Relaxed crystal structures

CuVO3 (C2/c), relaxed in r2SCAN:
{"group": "C2/c", "cell": {"a": 11.197, "b": 9.538, "c": 5.757, "beta": 106.21}, "sites": [["Cu", "4a", 0, 0, 0], ["Cu", "4e", 0, 0.7729, 0.25], ["V", "8f", 0.2875, 0.0911, 0.2653], ["O", "8f", 0.1323, 0.0972, 0.1827], ["O", "8f", 0.3446, 0.2549, 0.2873], ["O", "8f", 0.3391, -0.0055, 0.0501]]}
